Relaxed structures: P63/mmc Nb2GaC(0001) on Cmcm ZrSi2(010)

5 cells of Nb2GaC(0001) on 3 of ZrSi2(010), with [1-100] along [101]; the film is strained by −0.3% and −4.1% in the plane and +1.9% along its normal. The learned potential PET-MAD placed the film on the substrate, for up to three pairs of terminations. DFT then relaxed up to 6 Å on each side of the interface, with the rest of the substrate held and the rest of the film rigid, and the same atoms of each slab alone.

The interface (10 C, 10 Ga, 20 Nb, 24 Si and 12 Zr atoms), relaxed in r2SCAN+rVV10:
76
Lattice="3.6636 3.682 0 -7.3272 3.682 0 0 0 40.32" pbc="T T F"
Zr -4.583 3.681 7.082
Zr -0.92 3.681 7.082
Zr 2.744 3.681 7.082
Si -2.75 1.838 7.42
Si 0.914 1.838 7.42
Si -2.75 5.52 7.42
Si -0.917 1.84 9.107
Si -4.581 5.522 9.107
Si -0.917 5.522 9.107
Zr -6.413 3.68 10.015
Zr -2.749 3.68 10.015
Zr 0.915 3.68 10.015
Si -2.748 1.841 12.126
Si 0.916 1.841 12.126
Si -4.58 3.682 12.128
Si -0.916 3.682 12.128
Si 2.748 3.682 12.128
Si -2.748 5.523 12.126
Zr -0.916 1.841 14.264
Zr -4.58 5.523 14.264
Zr -0.916 5.523 14.264
Si -6.411 3.682 15.059
Si -2.748 3.682 15.059
Si 0.916 3.682 15.059
Si -4.578 3.682 16.585
Si -0.917 3.68 16.597
Si 2.748 3.682 16.582
Zr 0.906 1.852 17.374
Zr -2.735 5.515 17.377
Zr -2.751 1.836 17.525
Si -6.406 3.684 19.46
Si -4.581 5.534 19.476
Si -0.845 1.74 19.607
Si 0.981 3.614 19.58
Si -2.849 3.745 19.607
Si -0.988 5.589 19.593
Nb -2.751 1.837 21.666
Nb 3.072 3.366 21.655
Nb -4.894 4.024 21.661
Nb 0.176 2.603 21.865
Nb -1.996 4.78 21.875
C 0.694 0.873 22.985
C -4.422 2.364 23.039
C -1.526 3.076 23.045
C 1.429 3.848 23.041
C -3.72 5.308 22.989
Nb 1.935 2.113 24.246
Nb -2.492 6.559 24.241
Nb -1.016 1.377 24.29
Nb -3.228 3.593 24.289
Nb -0.275 4.335 24.282
Ga -2.707 1.899 26.475
Ga 0.224 2.636 26.475
Ga 3.155 3.372 26.475
Ga -4.905 4.109 26.475
Ga -1.974 4.845 26.475
Nb -1.011 1.393 28.668
Nb 1.92 2.129 28.668
Nb -3.209 3.602 28.668
Nb -0.279 4.338 28.668
Nb -2.477 6.547 28.668
C 0.69 0.892 29.933
C -4.439 2.365 29.933
C -1.508 3.101 29.933
C 1.423 3.838 29.933
C -3.706 5.31 29.933
Nb -2.735 1.867 31.182
Nb 0.196 2.603 31.182
Nb 3.127 3.34 31.182
Nb -4.933 4.076 31.182
Nb -2.002 4.813 31.182
Ga -1.024 1.371 33.337
Ga 1.907 2.107 33.337
Ga -3.222 3.58 33.337
Ga -0.291 4.317 33.337
Ga -2.49 6.526 33.337

The strained slab of P63/mmc Nb2GaC(0001) alone (10 C, 10 Ga and 20 Nb atoms), relaxed in r2SCAN+rVV10:
40
Lattice="3.6636 3.682 0 -7.3272 3.682 0 0 0 25.6" pbc="T T F"
Nb -2.748 1.846 7.02
Nb 0.183 2.582 7.02
Nb 3.114 3.318 7.02
Nb -4.946 4.055 7.02
Nb -2.015 4.791 7.02
C 0.68 0.878 8.217
C -4.448 2.35 8.217
C -1.518 3.086 8.218
C 1.414 3.823 8.217
C -3.716 5.296 8.218
Nb -1.022 1.382 9.491
Nb 1.909 2.118 9.491
Nb -3.22 3.591 9.491
Nb -0.289 4.327 9.491
Nb -2.487 6.537 9.491
Ga -2.712 1.889 11.698
Ga 0.218 2.626 11.698
Ga 3.149 3.362 11.698
Ga -4.911 4.099 11.698
Ga -1.98 4.835 11.698
Nb -1.017 1.383 13.892
Nb 1.914 2.119 13.892
Nb -3.215 3.592 13.892
Nb -0.284 4.328 13.892
Nb -2.482 6.538 13.892
C 0.684 0.882 15.157
C -4.445 2.355 15.157
C -1.514 3.091 15.157
C 1.417 3.828 15.157
C -3.712 5.301 15.157
Nb -2.74 1.857 16.405
Nb 0.191 2.594 16.405
Nb 3.122 3.33 16.405
Nb -4.938 4.066 16.405
Nb -2.007 4.803 16.405
Ga -1.03 1.361 18.561
Ga 1.901 2.097 18.561
Ga -3.228 3.57 18.561
Ga -0.297 4.307 18.561
Ga -2.495 6.516 18.561

The interface (10 C, 10 Ga, 20 Nb, 24 Si and 12 Zr atoms), relaxed in r2SCAN+rVV10:
76
Lattice="3.6636 3.682 0 -7.3272 3.682 0 0 0 40.32" pbc="T T F"
Si -0.919 1.839 6.799
Si -4.582 5.521 6.799
Si -0.919 5.521 6.799
Zr -6.414 3.681 7.388
Zr -2.751 3.681 7.388
Zr 0.913 3.681 7.388
Si -2.748 1.842 9.502
Si 0.916 1.842 9.502
Si -4.581 3.683 9.505
Si -0.918 3.683 9.505
Si 2.746 3.683 9.505
Si -2.748 5.524 9.502
Zr -0.916 1.841 11.653
Zr -4.58 5.523 11.653
Zr -0.916 5.523 11.653
Si -6.411 3.682 12.448
Si -2.748 3.682 12.448
Si 0.916 3.682 12.448
Si -4.58 3.682 13.989
Si -0.916 3.682 13.989
Si 2.748 3.682 13.989
Zr -2.748 1.841 14.784
Zr 0.916 1.841 14.784
Zr -2.748 5.523 14.784
Si -0.914 1.847 16.946
Si -6.417 3.682 16.939
Si -2.744 3.686 16.943
Si 0.912 3.684 16.939
Si -4.58 5.521 16.94
Si -0.918 5.519 16.941
Zr -4.568 3.671 19.069
Zr -0.912 3.685 19.065
Zr 2.731 3.692 19.07
Si -2.666 1.924 19.937
Si 0.912 1.749 19.965
Si -2.85 5.516 19.966
Nb -0.712 1.705 21.97
Nb 2.325 2.38 21.99
Nb -5.834 3.216 21.984
Nb -2.846 3.85 21.964
Nb 0.058 4.606 22.03
C 0.578 2.911 23.243
C 3.498 3.68 23.245
C -4.547 4.401 23.248
C -1.644 5.153 23.229
C -2.387 2.172 23.294
Nb 1.059 1.228 24.509
Nb -4.08 2.7 24.506
Nb -1.149 3.428 24.51
Nb 1.795 4.16 24.51
Nb -3.331 5.643 24.507
Ga -0.629 1.736 26.713
Ga 2.302 2.472 26.713
Ga -5.758 3.208 26.713
Ga -2.827 3.945 26.713
Ga 0.104 4.681 26.713
Nb 1.066 1.229 28.906
Nb -4.063 2.702 28.906
Nb -1.132 3.438 28.906
Nb 1.799 4.174 28.906
Nb -3.33 5.647 28.906
C -2.362 2.201 30.171
C 0.569 2.937 30.171
C 3.5 3.674 30.171
C -4.56 4.41 30.171
C -1.629 5.147 30.171
Nb -0.657 1.703 31.42
Nb 2.274 2.44 31.42
Nb -5.786 3.176 31.42
Nb -2.855 3.912 31.42
Nb 0.076 4.649 31.42
Ga 1.053 1.207 33.575
Ga -4.076 2.68 33.575
Ga -1.145 3.416 33.575
Ga 1.786 4.153 33.575
Ga -3.343 5.626 33.575

The interface (10 C, 10 Ga, 20 Nb, 24 Si and 12 Zr atoms), relaxed in r2SCAN+rVV10:
76
Lattice="3.6636 3.682 0 -7.3272 3.682 0 0 0 40.32" pbc="T T F"
Si -2.753 1.836 6.772
Si 0.911 1.836 6.772
Si -4.578 3.683 6.773
Si -0.914 3.683 6.773
Si 2.75 3.683 6.773
Si -2.753 5.518 6.772
Zr -0.917 1.838 8.946
Zr -4.581 5.52 8.946
Zr -0.917 5.52 8.946
Si -6.413 3.68 9.688
Si -2.749 3.68 9.688
Si 0.915 3.68 9.688
Si -4.58 3.682 11.246
Si -0.916 3.682 11.246
Si 2.748 3.682 11.246
Zr -2.748 1.841 12.041
Zr 0.916 1.841 12.041
Zr -2.748 5.523 12.041
Si -0.916 1.841 14.18
Si -6.411 3.682 14.178
Si -2.748 3.682 14.178
Si 0.916 3.682 14.178
Si -4.58 5.523 14.18
Si -0.916 5.523 14.18
Zr -0.942 3.616 16.309
Zr -4.534 3.713 16.276
Zr 2.772 3.714 16.308
Si 1.024 1.848 17.176
Si -2.677 5.575 17.277
Si -3.007 1.802 17.429
Si -0.894 1.741 18.559
Zr -6.245 3.799 19.318
Zr -2.474 3.762 19.307
Zr 0.943 3.544 19.36
Si -0.707 5.668 19.873
Si -4.346 5.511 19.996
Nb -1.455 1.3 21.899
Nb -3.762 3.49 21.981
Nb -0.756 4.194 22.049
Nb -2.946 6.361 22.025
Nb 1.428 1.973 22.072
C -3.171 1.763 23.222
C 2.661 3.258 23.235
C -0.273 2.499 23.27
C -5.404 3.969 23.304
C -2.457 4.687 23.277
Nb 0.219 0.795 24.531
Nb -1.973 2.994 24.517
Nb 0.974 3.756 24.503
Nb -4.153 5.223 24.544
Nb -1.224 5.954 24.54
Ga -1.454 1.307 26.728
Ga 1.477 2.043 26.728
Ga -3.652 3.516 26.728
Ga -0.721 4.252 26.728
Ga -2.919 6.462 26.728
Nb 0.242 0.8 28.921
Nb -1.956 3.009 28.921
Nb 0.975 3.746 28.921
Nb -4.154 5.219 28.921
Nb -1.224 5.955 28.921
C -3.186 1.772 30.186
C -0.255 2.509 30.186
C 2.676 3.245 30.186
C -5.384 3.981 30.186
C -2.453 4.718 30.186
Nb -1.481 1.274 31.435
Nb 1.45 2.011 31.435
Nb -3.68 3.484 31.435
Nb -0.749 4.22 31.435
Nb -2.947 6.429 31.435
Ga 0.229 0.778 33.59
Ga -1.969 2.988 33.59
Ga 0.962 3.724 33.59
Ga -4.167 5.197 33.59
Ga -1.236 5.933 33.59
